Relaxed structures from a DFT study of Hf(OiPr)4 adsorbed on bare W(110)

They can include metastable forms and reference structures, such as a clean host or a free molecule. Learned potentials proposed many of the starting structures, and made any amorphous part.

A slab (C12H28HfO4W84), relaxed in r2SCAN+rVV10 with the first 42 atoms held:
129
Lattice="12.9382 0 0 -5.9863 11.47 0 0 0 31" pbc="T T F"
W 3.862 0.273 5
W 11.586 0.819 5
W 6.373 1.365 5
W 1.159 1.912 5
W 8.883 2.458 5
W 3.669 3.004 5
W -1.545 3.55 5
W 6.179 4.096 5
W 0.966 4.643 5
W 8.69 5.189 5
W 3.476 5.735 5
W -1.738 6.281 5
W 5.986 6.827 5
W 0.772 7.374 5
W 8.497 7.92 5
W 3.283 8.466 5
W -1.931 9.012 5
W 5.793 9.558 5
W 0.579 10.104 5
W -4.635 10.651 5
W 3.09 11.197 5
W 0 0 7.235
W 7.724 0.546 7.235
W 2.51 1.092 7.235
W 10.235 1.639 7.235
W 5.021 2.185 7.235
W -0.193 2.731 7.235
W 7.531 3.277 7.235
W 2.317 3.823 7.235
W 10.042 4.37 7.235
W 4.828 4.916 7.235
W -0.386 5.462 7.235
W 7.338 6.008 7.235
W 2.124 6.554 7.235
W -3.09 7.101 7.235
W 4.635 7.647 7.235
W -0.579 8.193 7.235
W 7.145 8.739 7.235
W 1.931 9.285 7.235
W -3.283 9.832 7.235
W 4.441 10.378 7.235
W -0.772 10.924 7.235
W 6.35 1.377 9.429
W 3.857 0.273 9.471
W 11.573 0.801 9.486
W 1.153 1.916 9.472
W 8.876 2.457 9.465
W 3.658 3.01 9.47
W -1.558 3.528 9.492
W 6.178 4.099 9.467
W 0.961 4.644 9.466
W 8.694 5.188 9.474
W 3.472 5.739 9.471
W -1.734 6.28 9.47
W 5.991 6.822 9.47
W 0.787 7.392 9.483
W 8.503 7.919 9.469
W 3.296 8.483 9.49
W -1.927 9.011 9.473
W 5.799 9.553 9.461
W 0.58 10.108 9.469
W -4.631 10.652 9.468
W 3.103 11.194 9.488
W 7.656 0.587 11.574
W 2.511 1.097 11.639
W 5.021 2.182 11.617
W -0.182 2.727 11.635
W 7.517 3.29 11.623
W 2.322 3.823 11.636
W 10.037 4.378 11.641
W 4.825 4.905 11.635
W -0.382 5.466 11.62
W 7.353 5.997 11.628
W 2.132 6.541 11.623
W -3.078 7.099 11.643
W 4.656 7.609 11.627
W -0.593 8.191 11.639
W 7.187 8.724 11.597
W -3.269 9.828 11.643
W -0.798 10.935 11.63
W -5.95 11.46 11.601
W 10.204 1.651 11.827
W 1.897 9.303 11.783
W 4.497 10.336 11.753
O 4.468 10.28 13.829
O 10.127 1.537 13.903
H 5.361 7.667 13.884
H 0.009 8.456 13.889
O 1.818 9.443 13.935
H 10.423 4.327 14.09
Hf 2.713 11.397 14.059
H -0.433 2.993 14.152
H 1.859 6.87 14.475
H 6.343 9.812 14.493
C 0.784 8.736 14.642
H 6.594 2.936 14.751
H 8.916 3.706 14.818
C 5.019 8.146 14.82
C 5.304 9.63 14.804
H -0.387 1.393 14.926
C 10 3.747 14.928
C -0.815 2.394 14.995
C 10.609 2.361 14.983
H 3.955 7.958 14.957
C 1.332 7.458 15.234
H -0.309 10.512 15.184
H 5.417 1.757 15.327
O 7.889 0.757 15.6
C 6.19 2.461 15.649
H 0.516 6.845 15.622
H 5.584 7.648 15.612
C 0.102 9.618 15.66
H 10.245 4.305 15.835
H 10.254 1.868 15.897
H -0.451 2.876 15.906
H 2.024 7.677 16.052
H -0.716 9.068 16.128
H 5.23 11.337 16.134
C 5.048 10.262 16.16
H 5.725 3.232 16.268
C 7.278 1.733 16.418
H 0.806 9.931 16.434
H 4.015 10.086 16.482
H 8.056 2.458 16.703
H 5.708 9.823 16.911
H 5.913 0.42 17.456
C 6.744 1.088 17.688
H 7.527 0.513 18.186
H 6.385 1.854 18.378

A slab (C12H28HfO4W84), relaxed in r2SCAN+rVV10 with the first 42 atoms held:
129
Lattice="12.9382 0 0 -5.9863 11.47 0 0 0 31" pbc="T T F"
W 3.862 0.273 5
W 11.586 0.819 5
W 6.373 1.365 5
W 1.159 1.912 5
W 8.883 2.458 5
W 3.669 3.004 5
W -1.545 3.55 5
W 6.179 4.096 5
W 0.966 4.643 5
W 8.69 5.189 5
W 3.476 5.735 5
W -1.738 6.281 5
W 5.986 6.827 5
W 0.772 7.374 5
W 8.497 7.92 5
W 3.283 8.466 5
W -1.931 9.012 5
W 5.793 9.558 5
W 0.579 10.104 5
W -4.635 10.651 5
W 3.09 11.197 5
W 0 0 7.235
W 7.724 0.546 7.235
W 2.51 1.092 7.235
W 10.235 1.639 7.235
W 5.021 2.185 7.235
W -0.193 2.731 7.235
W 7.531 3.277 7.235
W 2.317 3.823 7.235
W 10.042 4.37 7.235
W 4.828 4.916 7.235
W -0.386 5.462 7.235
W 7.338 6.008 7.235
W 2.124 6.554 7.235
W -3.09 7.101 7.235
W 4.635 7.647 7.235
W -0.579 8.193 7.235
W 7.145 8.739 7.235
W 1.931 9.285 7.235
W -3.283 9.832 7.235
W 4.441 10.378 7.235
W -0.772 10.924 7.235
W 1.179 1.901 9.434
W 3.872 0.267 9.472
W 11.594 0.822 9.465
W 6.379 1.361 9.472
W 8.896 2.475 9.486
W 3.673 3.004 9.471
W -1.557 3.553 9.49
W 6.175 4.096 9.47
W 0.966 4.636 9.469
W 8.683 5.194 9.458
W 3.473 5.736 9.474
W -1.748 6.264 9.482
W 5.982 6.829 9.472
W 0.759 7.354 9.482
W 8.493 7.927 9.469
W 3.279 8.467 9.47
W -1.926 9.011 9.469
W 5.788 9.561 9.473
W 0.585 10.102 9.466
W -4.633 10.649 9.468
W 3.103 11.22 9.491
W 7.714 0.545 11.637
W 2.509 1.094 11.62
W 5.02 2.179 11.641
W -0.134 2.692 11.588
W 7.492 3.282 11.6
W 2.34 3.813 11.629
W 4.816 4.921 11.642
W 7.305 6.029 11.607
W 2.138 6.554 11.639
W -3.11 7.142 11.598
W 4.626 7.648 11.645
W -0.589 8.204 11.625
W 7.137 8.748 11.633
W 1.929 9.277 11.618
W -3.279 9.838 11.642
W 4.453 10.367 11.636
W -0.777 10.924 11.635
W -5.971 11.46 11.624
W 9.979 4.418 11.745
W 10.263 1.63 11.827
W -0.361 5.442 11.785
O 9.944 4.499 13.816
O 10.291 1.753 13.911
O -0.304 5.324 13.927
H 1.519 6.279 13.894
Hf -1.236 3.388 14.068
H 8.38 5.782 14.082
H 4.401 10.378 14.075
H 2.19 11.418 14.087
H -0.377 7.905 14.352
C 0.714 6.057 14.634
H 7.624 3.53 14.667
C 9.024 5.153 14.717
H 5.822 11.229 14.733
H 1.146 0.583 14.846
C 4.762 11.029 14.891
C 8.449 0.544 14.974
C 9.936 0.835 14.97
H 7.849 1.45 14.99
H -2.574 6.788 15.082
C 0.171 7.374 15.141
H 1.764 4.304 15.31
C 8.173 4.118 15.409
H 2.157 1.855 15.528
H 0.993 8.017 15.461
O -0.425 2.593 15.625
C 1.342 5.222 15.722
C -3.139 6.05 15.653
C 1.435 1.074 15.778
H 4.641 10.446 15.808
H 2.204 11.405 15.844
H 10.201 1.36 15.896
H 8.786 3.445 16.014
H -0.506 7.219 15.983
H 7.443 4.606 16.058
H 2.143 5.79 16.199
H -2.44 5.469 16.266
H 9.113 6.575 16.321
H 1.927 0.338 16.419
C 0.228 1.674 16.478
H 0.601 4.955 16.478
H 12.45 0.869 16.701
H 1.382 3.094 17.629
C 0.602 2.348 17.788
H -0.267 2.84 18.228
H 0.977 1.608 18.498

A slab (C12H28HfO4W84), relaxed in r2SCAN+rVV10 with the first 42 atoms held:
129
Lattice="12.9382 0 0 -5.9863 11.47 0 0 0 31" pbc="T T F"
W 3.862 0.273 5
W 11.586 0.819 5
W 6.373 1.365 5
W 1.159 1.912 5
W 8.883 2.458 5
W 3.669 3.004 5
W -1.545 3.55 5
W 6.179 4.096 5
W 0.966 4.643 5
W 8.69 5.189 5
W 3.476 5.735 5
W -1.738 6.281 5
W 5.986 6.827 5
W 0.772 7.374 5
W 8.497 7.92 5
W 3.283 8.466 5
W -1.931 9.012 5
W 5.793 9.558 5
W 0.579 10.104 5
W -4.635 10.651 5
W 3.09 11.197 5
W 0 0 7.235
W 7.724 0.546 7.235
W 2.51 1.092 7.235
W 10.235 1.639 7.235
W 5.021 2.185 7.235
W -0.193 2.731 7.235
W 7.531 3.277 7.235
W 2.317 3.823 7.235
W 10.042 4.37 7.235
W 4.828 4.916 7.235
W -0.386 5.462 7.235
W 7.338 6.008 7.235
W 2.124 6.554 7.235
W -3.09 7.101 7.235
W 4.635 7.647 7.235
W -0.579 8.193 7.235
W 7.145 8.739 7.235
W 1.931 9.285 7.235
W -3.283 9.832 7.235
W 4.441 10.378 7.235
W -0.772 10.924 7.235
W 3.853 0.257 9.495
W 11.59 0.817 9.468
W 6.362 1.354 9.477
W 1.16 1.911 9.471
W 8.881 2.459 9.468
W 3.663 2.989 9.477
W -1.546 3.547 9.473
W 6.18 4.097 9.462
W 0.965 4.647 9.467
W 8.688 5.187 9.47
W 3.477 5.735 9.47
W -1.741 6.278 9.466
W 5.986 6.825 9.469
W 0.77 7.377 9.468
W 8.503 7.931 9.473
W 3.282 8.465 9.473
W -1.925 9.028 9.485
W 5.795 9.554 9.471
W 0.58 10.106 9.469
W -4.624 10.666 9.483
W 3.094 11.198 9.466
W 12.912 0.005 11.616
W 7.765 0.551 11.613
W 10.237 1.646 11.644
W 5.037 2.214 11.592
W -0.219 2.736 11.615
W 7.54 3.282 11.639
W 2.304 3.858 11.613
W 10.035 4.357 11.646
W 4.825 4.927 11.64
W -0.39 5.46 11.624
W 7.325 5.998 11.63
W 2.131 6.559 11.646
W -3.091 7.074 11.611
W 4.627 7.638 11.65
W -0.555 8.175 11.605
W 7.115 8.736 11.608
W 1.953 9.266 11.618
W 4.443 10.375 11.63
W 2.477 1.109 11.761
W -3.274 9.83 11.751
W -0.728 10.913 11.751
H 2.092 3.459 13.846
H -3.482 7.42 13.818
H 7.487 0.177 13.867
O 2.559 1.458 13.936
O -3.388 9.474 13.937
O -0.492 11.146 13.954
Hf -2.456 11.214 14.351
H 0.082 2.21 14.463
H -1.172 8.091 14.476
C 2.178 2.663 14.622
C -3.32 8.197 14.602
C 0.744 11.41 14.648
H 1.269 9.324 14.654
H 6.288 2.021 14.926
H 4.199 3.251 15.029
H 7.512 8.219 15.017
C 0.812 2.475 15.235
C -1.962 7.977 15.227
C 1.199 10.159 15.359
C 6.584 1.158 15.528
C 3.266 3.097 15.577
H -1.892 6.96 15.62
C 8.453 8.093 15.558
H 0.481 3.397 15.718
H 2.183 10.317 15.803
H 7.54 1.389 16
H 0.83 1.669 15.971
H 2.989 4.045 16.043
H 8.447 7.115 16.043
H -1.791 8.68 16.043
H 0.492 9.892 16.148
H 5.84 0.985 16.311
H -4.411 8.87 16.324
O -2.486 11.229 16.285
H 3.423 2.353 16.36
C -2.457 11.354 17.693
H 1.839 1.23 17.818
H 4.236 0.692 17.935
H -0.976 9.793 17.944
H -4.566 10.982 17.924
H -2.653 9.251 18.143
C 2.155 0.266 18.215
C -1.956 10.07 18.334
H 2.168 0.334 19.305
H -1.869 10.199 19.414

The free adsorbate (C12H28HfO4), relaxed in r2SCAN+rVV10:
45
C12H28HfO4
Hf 0.269 0.24 -0.008
C 2.683 -1.68 2.349
C 2.612 -1.904 0.847
C 2.149 -3.309 0.5
O 1.742 -0.965 0.267
H 3.379 -2.379 2.816
H 1.695 -1.824 2.793
H 3.013 -0.664 2.568
H 3.61 -1.743 0.415
H 1.164 -3.494 0.935
H 2.844 -4.056 0.888
H 2.076 -3.429 -0.582
C -1.184 2.68 2.716
C -1.34 1.168 2.711
C -2.788 0.743 2.531
O -0.556 0.613 1.685
H -0.134 2.955 2.828
H -1.751 3.127 3.535
H -1.549 3.094 1.774
H -0.968 0.768 3.665
H -2.867 -0.344 2.507
H -3.177 1.137 1.589
H -3.409 1.121 3.346
C -1.146 -2.77 -2.137
C -1.895 -1.498 -1.776
C -3.07 -1.77 -0.851
O -1.016 -0.587 -1.166
H -0.771 -3.25 -1.23
H -0.295 -2.542 -2.781
H -1.798 -3.473 -2.658
H -2.27 -1.03 -2.698
H -2.715 -2.234 0.073
H -3.578 -0.839 -0.594
H -3.79 -2.442 -1.322
C 0.183 2.951 -2.838
C 1.232 2.873 -1.741
C 2.62 2.596 -2.296
O 0.882 1.872 -0.82
H -0.802 3.142 -2.411
H 0.144 2.004 -3.381
H 0.416 3.749 -3.546
H 1.254 3.83 -1.198
H 2.935 3.392 -2.974
H 2.618 1.652 -2.847
H 3.347 2.521 -1.487

A slab (C12H28HfO4W84), relaxed in rev-vdW-DF2 with the first 42 atoms held:
129
Lattice="12.9809 0 0 -6.0061 11.5079 0 0 0 31.1023" pbc="T T F"
W 3.875 0.274 5.016
W 11.624 0.822 5.016
W 6.394 1.369 5.016
W 1.163 1.918 5.016
W 8.912 2.466 5.016
W 3.681 3.014 5.016
W -1.55 3.562 5.016
W 6.199 4.109 5.016
W 0.969 4.658 5.016
W 8.719 5.206 5.016
W 3.487 5.754 5.016
W -1.744 6.302 5.016
W 6.006 6.849 5.016
W 0.774 7.398 5.016
W 8.525 7.946 5.016
W 3.294 8.494 5.016
W -1.937 9.042 5.016
W 5.812 9.589 5.016
W 0.581 10.137 5.016
W -4.65 10.686 5.016
W 3.1 11.234 5.016
W 0 0 7.259
W 7.75 0.548 7.259
W 2.518 1.096 7.259
W 10.269 1.644 7.259
W 5.038 2.192 7.259
W -0.194 2.74 7.259
W 7.556 3.288 7.259
W 2.325 3.836 7.259
W 10.075 4.384 7.259
W 4.844 4.932 7.259
W -0.387 5.48 7.259
W 7.362 6.028 7.259
W 2.131 6.576 7.259
W -3.1 7.124 7.259
W 4.65 7.672 7.259
W -0.581 8.22 7.259
W 7.169 8.768 7.259
W 1.937 9.316 7.259
W -3.294 9.864 7.259
W 4.456 10.412 7.259
W -0.775 10.96 7.259
W 3.871 0.274 9.5
W 11.609 0.803 9.518
W 6.373 1.381 9.462
W 1.157 1.922 9.501
W 8.905 2.463 9.496
W 3.671 3.019 9.5
W -1.563 3.538 9.52
W 6.2 4.113 9.498
W 0.963 4.66 9.495
W 8.723 5.204 9.503
W 3.482 5.757 9.499
W -1.739 6.301 9.498
W 6.01 6.844 9.5
W 0.79 7.418 9.512
W 8.529 7.945 9.5
W 3.305 8.513 9.516
W -1.934 9.041 9.502
W 5.819 9.586 9.491
W 0.583 10.143 9.501
W -4.646 10.687 9.499
W 3.113 11.232 9.521
W 7.689 0.588 11.624
W 4.672 7.63 11.645
W 7.206 8.749 11.644
W -5.962 11.497 11.636
W 2.523 1.101 11.674
W 5.038 2.191 11.655
W -0.182 2.738 11.668
W 7.538 3.301 11.661
W 2.331 3.836 11.671
W 10.063 4.395 11.667
W 4.841 4.921 11.674
W -0.387 5.487 11.651
W 7.374 6.02 11.669
W 2.14 6.562 11.656
W -3.093 7.124 11.679
W -0.599 8.221 11.67
W -3.282 9.859 11.678
W -0.801 10.973 11.665
W 1.911 9.339 11.813
W 4.52 10.362 11.787
W 10.236 1.65 11.858
O 10.195 1.54 13.947
H 0.007 8.486 13.911
O 4.545 10.287 13.879
O 1.828 9.464 13.973
H -0.523 3.229 14.093
H 10.289 4.369 14.141
Hf 2.78 11.4 14.113
H 4.72 7.643 14.177
H 6.416 9.544 14.264
H 1.899 6.879 14.451
C 0.794 8.736 14.676
H -0.276 1.622 14.849
C 5.445 9.609 14.795
H 6.464 2.763 14.93
H 8.856 3.62 14.915
C 10.667 2.406 15.012
C -0.804 2.579 14.95
C 9.945 3.743 14.993
C 4.934 8.216 15.101
C 1.333 7.429 15.224
H -0.302 10.505 15.276
H 5.407 1.528 15.648
H 0.501 6.787 15.551
O 7.98 0.692 15.682
H 5.692 7.647 15.66
H 4.006 8.258 15.688
C 0.116 9.592 15.725
H 6.026 11.434 15.82
H 10.404 1.875 15.946
C 6.174 2.284 15.878
H -0.439 3.093 15.854
H 10.178 4.316 15.905
H 1.998 7.606 16.084
C 5.61 10.446 16.053
H -0.706 9.023 16.184
H 5.726 3.049 16.532
H 0.828 9.882 16.512
C 7.377 1.637 16.553
H 4.642 10.577 16.568
H 6.295 9.94 16.749
H 8.132 2.422 16.762
H 6.204 0.242 17.742
C 7.013 0.974 17.879
H 7.886 0.457 18.305
H 6.672 1.731 18.601

A slab (C12H28HfO4W84), relaxed in vdW-DF2 with the first 42 atoms held:
129
Lattice="13.2824 0 0 -6.1456 11.7751 0 0 0 31.8246" pbc="T T F"
W 3.965 0.28 5.133
W 11.894 0.841 5.133
W 6.543 1.401 5.133
W 1.19 1.963 5.133
W 9.119 2.523 5.133
W 3.767 3.084 5.133
W -1.586 3.644 5.133
W 6.343 4.205 5.133
W 0.992 4.766 5.133
W 8.921 5.327 5.133
W 3.568 5.888 5.133
W -1.784 6.448 5.133
W 6.145 7.009 5.133
W 0.792 7.57 5.133
W 8.723 8.131 5.133
W 3.37 8.691 5.133
W -1.982 9.252 5.133
W 5.947 9.812 5.133
W 0.594 10.373 5.133
W -4.758 10.934 5.133
W 3.172 11.495 5.133
W 0 0 7.427
W 7.929 0.56 7.427
W 2.577 1.121 7.427
W 10.507 1.683 7.427
W 5.155 2.243 7.427
W -0.198 2.804 7.427
W 7.731 3.364 7.427
W 2.379 3.925 7.427
W 10.309 4.486 7.427
W 4.956 5.047 7.427
W -0.396 5.607 7.427
W 7.533 6.168 7.427
W 2.181 6.728 7.427
W -3.172 7.29 7.427
W 4.758 7.85 7.427
W -0.594 8.411 7.427
W 7.335 8.972 7.427
W 1.982 9.532 7.427
W -3.37 10.094 7.427
W 4.559 10.654 7.427
W -0.792 11.215 7.427
W 3.962 0.28 9.723
W 11.876 0.821 9.748
W 6.522 1.413 9.687
W 1.184 1.968 9.724
W 9.112 2.515 9.724
W 3.756 3.09 9.725
W -1.601 3.617 9.743
W 6.343 4.208 9.721
W 0.985 4.77 9.718
W 8.926 5.324 9.723
W 3.562 5.889 9.722
W -1.779 6.446 9.718
W 6.147 7.003 9.72
W 0.809 7.592 9.736
W 8.726 8.129 9.724
W 3.38 8.715 9.741
W -1.979 9.251 9.724
W 5.953 9.809 9.714
W 0.6 10.383 9.728
W -4.753 10.935 9.722
W 3.187 11.493 9.762
W 7.878 0.599 11.926
W 2.58 1.129 11.95
W 5.158 2.241 11.929
W -0.182 2.801 11.932
W 7.711 3.375 11.932
W 2.384 3.924 11.948
W 10.292 4.499 11.928
W -0.396 5.614 11.926
W 7.543 6.162 11.944
W 2.194 6.715 11.929
W 4.782 7.805 11.906
W -0.62 8.414 11.931
W 7.374 8.948 11.916
W -0.818 11.23 11.935
W -6.099 11.768 11.91
W 4.951 5.038 11.951
W -3.166 7.287 11.954
W -3.361 10.086 11.95
W 1.942 9.553 12.111
W 4.637 10.597 12.075
W 10.476 1.71 12.172
O 4.665 10.518 14.233
O 10.401 1.578 14.331
O 1.857 9.702 14.343
H 0.122 8.569 14.353
H 6.307 9.299 14.507
Hf 2.859 11.635 14.497
H -0.735 3.408 14.665
H 10.234 4.434 14.652
H 2.069 7.125 15.025
C 0.847 8.926 15.102
C 5.619 9.855 15.152
H 6.948 11.561 15.242
H 8.849 3.543 15.303
C 9.908 3.755 15.449
H 4.342 8.127 15.439
H -0.43 1.877 15.506
H 6.266 2.464 15.51
C 10.749 2.474 15.466
C -1.033 2.782 15.511
H -0.373 10.653 15.596
C 1.491 7.7 15.753
C 6.411 10.905 15.928
C 4.874 8.863 16.044
O 8.145 0.631 16.086
C 0.086 9.798 16.097
H 0.708 7.047 16.151
H 5.472 1.139 16.372
H 10.484 1.892 16.356
H -0.808 3.342 16.425
H 10.034 4.289 16.396
C 6.151 1.987 16.486
H 2.149 7.991 16.574
H -0.71 9.202 16.554
H 7.146 10.409 16.569
H 5.754 11.51 16.561
H 5.59 8.335 16.68
H 4.154 9.375 16.69
H 0.745 10.164 16.884
C 7.513 1.524 17.027
H 8.164 2.401 17.127
H 5.696 2.707 17.171
H 6.72 0.008 18.384
C 7.413 0.851 18.406
H 8.393 0.489 18.723
H 7.055 1.57 19.148
